Relaxed surfaces of LiInTe2 (Pna21)

Miller indices refer to the conventional cell with roughly a = 7.8 Å, b = 9.2 Å, c = 7.4 Å. A slab's termination, or an adsorbate's site, needn't be the most stable one. Unless it was free, the lattice is the bulk crystal's, which may come from another functional.

A (010) slab (8 In, 8 Li and 16 Te atoms), relaxed in r2SCAN:
32
Lattice="7.4574 0 0 0 7.8407 0 0 0 30.4718" pbc="T T F"
Te 6.596 7.3 6.89
Te 2.781 4.445 7.14
Li 4.021 6.905 7.591
In 0.182 5.062 7.847
Li 7.374 0.624 9.269
Te 2.744 0.652 9.486
In 3.685 3.315 9.52
Te 6.514 3.237 9.601
Te 6.518 7.217 11.686
Te 2.72 4.579 11.834
In 3.703 7.217 11.793
Li 7.38 4.582 11.888
Te 2.782 0.596 14.135
In 7.428 0.565 14.055
Li 3.676 3.203 14.066
Te 6.456 3.204 14.114
Te 2.782 4.516 16.337
In 7.428 4.485 16.417
Li 3.676 7.123 16.406
Te 6.456 7.125 16.358
Te 2.72 0.659 18.638
Li 7.38 0.662 18.584
In 3.703 3.297 18.679
Te 6.518 3.296 18.785
Te 6.514 7.158 20.871
Te 2.744 4.573 20.985
In 3.685 7.235 20.952
Li 7.374 4.545 21.203
In 0.182 1.142 22.624
Li 4.021 2.985 22.881
Te 2.781 0.525 23.331
Te 6.596 3.38 23.582

A (010) slab (8 In, 8 Li and 16 Te atoms), relaxed in r2SCAN:
32
Lattice="7.4574 0 0 0 7.8407 0 0 0 30.4352" pbc="T T F"
Te 2.832 0.311 6.881
Te 6.557 3.277 7.15
Li 3.865 2.698 7.619
In 0.418 0.929 7.778
Li 3.611 7.203 9.329
Te 2.801 4.53 9.425
In 7.434 4.555 9.483
Te 6.426 7.185 9.543
Te 2.742 0.666 11.708
Li 7.406 0.69 11.815
In 3.689 3.319 11.787
Te 6.509 3.306 11.825
In 3.671 7.233 14.032
Te 2.725 4.588 14.092
Li 7.403 4.61 14.095
Te 6.488 7.215 14.061
Li 3.674 3.23 16.34
Te 6.454 3.253 16.343
Te 2.759 0.626 16.374
In 7.4 0.608 16.403
Te 2.78 4.535 18.61
In 7.418 4.522 18.648
Li 3.677 7.151 18.62
Te 6.47 7.175 18.727
Te 2.698 0.656 20.892
In 3.705 3.286 20.952
Te 6.529 3.311 21.011
Li 7.339 0.638 21.106
In 4.146 6.912 22.657
Li 0.136 5.143 22.817
Te 2.828 4.564 23.285
Te 6.561 7.53 23.554

A (100) slab (8 In, 8 Li and 16 Te atoms), relaxed in r2SCAN:
32
Lattice="7.4574 0 0 0 9.1696 0 0 0 27.4933" pbc="T T F"
Te 6.768 8.072 6.855
Te 6.557 3.432 7.172
Li 4.194 8.086 7.54
In 3.996 3.474 8.03
Te 2.75 5.854 8.441
In 7.305 5.9 8.363
Li 7.283 1.021 8.475
Te 2.707 1.1 8.574
Li 3.664 5.736 11.086
Te 6.455 5.677 11.069
Te 6.473 1.139 11.152
In 3.664 1.08 11.251
Te 2.717 3.436 12.439
Li 7.39 3.43 12.412
In 7.367 7.965 12.392
Te 2.732 7.933 12.477
Te 6.46 3.348 15.016
In 3.638 3.381 15.101
Li 3.661 8.014 15.081
Te 6.446 8.021 15.054
In 7.393 5.665 16.242
Te 2.744 5.723 16.341
Te 2.726 1.092 16.424
Li 7.393 1.151 16.407
Te 6.436 5.684 18.919
Li 3.554 5.606 19.018
In 3.577 1.316 19.13
Te 6.479 1.27 19.052
In 0.267 8.059 19.464
Li 0.465 3.501 19.954
Te 2.828 8.017 20.321
Te 3.039 3.487 20.638

A (120) slab (12 In, 12 Li and 24 Te atoms), relaxed in r2SCAN:
48
Lattice="7.4574 0 0 0 18.1656 0 0 0 23.6849" pbc="T T F"
Te 2.842 6.626 6.787
Te 2.896 11.301 6.963
Te 2.815 2.158 7.083
Te 2.94 15.801 7.085
Li 0.279 15.759 7.638
Li 0.327 11.219 7.669
In 0.475 6.748 7.914
In 0.302 2.241 8.088
Li 3.509 8.941 8.199
Li 3.545 4.532 8.406
In 3.602 13.419 8.488
Te 6.392 8.945 8.584
Te 6.49 13.507 8.565
In 3.598 18.047 8.559
Te 6.473 18.043 8.564
Te 6.384 4.532 8.683
Te 2.705 8.921 10.969
Te 2.688 4.456 11.097
In 7.355 8.948 11.247
In 7.438 13.443 11.178
Te 2.78 13.521 11.216
Li 7.339 18.013 11.247
Te 2.676 18.121 11.201
Li 7.349 4.524 11.389
Li 3.621 11.153 12.296
In 3.626 6.729 12.438
Li 3.611 15.829 12.438
In 3.709 2.234 12.507
Te 6.508 2.156 12.469
Te 6.405 15.722 12.484
Te 6.417 11.221 12.588
Te 6.434 6.756 12.716
Te 2.655 11.145 15.002
Te 2.762 2.17 15.12
Te 2.663 6.732 15.1
Te 2.744 15.8 15.121
In 7.326 15.796 15.126
In 7.331 2.258 15.197
Li 7.274 11.145 15.279
Li 7.238 6.736 15.486
In 4.03 13.436 15.597
In 4.203 8.929 15.771
Li 4.056 4.458 16.016
Li 4.007 18.084 16.047
Te 6.544 13.519 16.602
Te 6.669 18.042 16.6
Te 6.625 4.376 16.722
Te 6.571 9.051 16.898

A (011) slab (8 In, 8 Li and 16 Te atoms), relaxed in r2SCAN with the first 12 atoms held:
32
Lattice="7.8407 0 0 0 11.8192 0 0 0 25.2471" pbc="T T F"
Te 4.586 4.492 10.802
Te 7.175 10.401 10.802
In 7.229 3.864 11.523
In 4.532 9.774 11.523
Te 3.303 0.349 12.291
Te 0.617 6.258 12.291
Li 3.224 5.638 12.956
Li 0.696 11.548 12.956
Te 7.224 2.061 13.684
Te 4.537 7.971 13.684
Li 4.616 1.538 14.427
Li 7.145 7.447 14.427
Te 4.519 1.236 7.621
Te 7.243 7.145 7.621
Li 0.391 4.741 7.81
Li 3.529 10.65 7.81
Li 6.781 0.513 8.887
Li 4.98 6.423 8.887
Te 0.707 2.611 9.368
Te 3.214 8.521 9.368
In 3.443 2.02 10.009
In 0.478 7.93 10.009
Te 3.202 3.815 14.995
Te 0.718 9.725 14.995
In 0.539 3.366 15.926
In 3.382 9.275 15.926
In 4.564 5.613 16.567
In 7.197 11.522 16.567
Te 7.285 5.808 16.741
Te 4.476 11.717 16.741
Te 0.718 1.548 18.014
Te 3.202 7.457 18.014
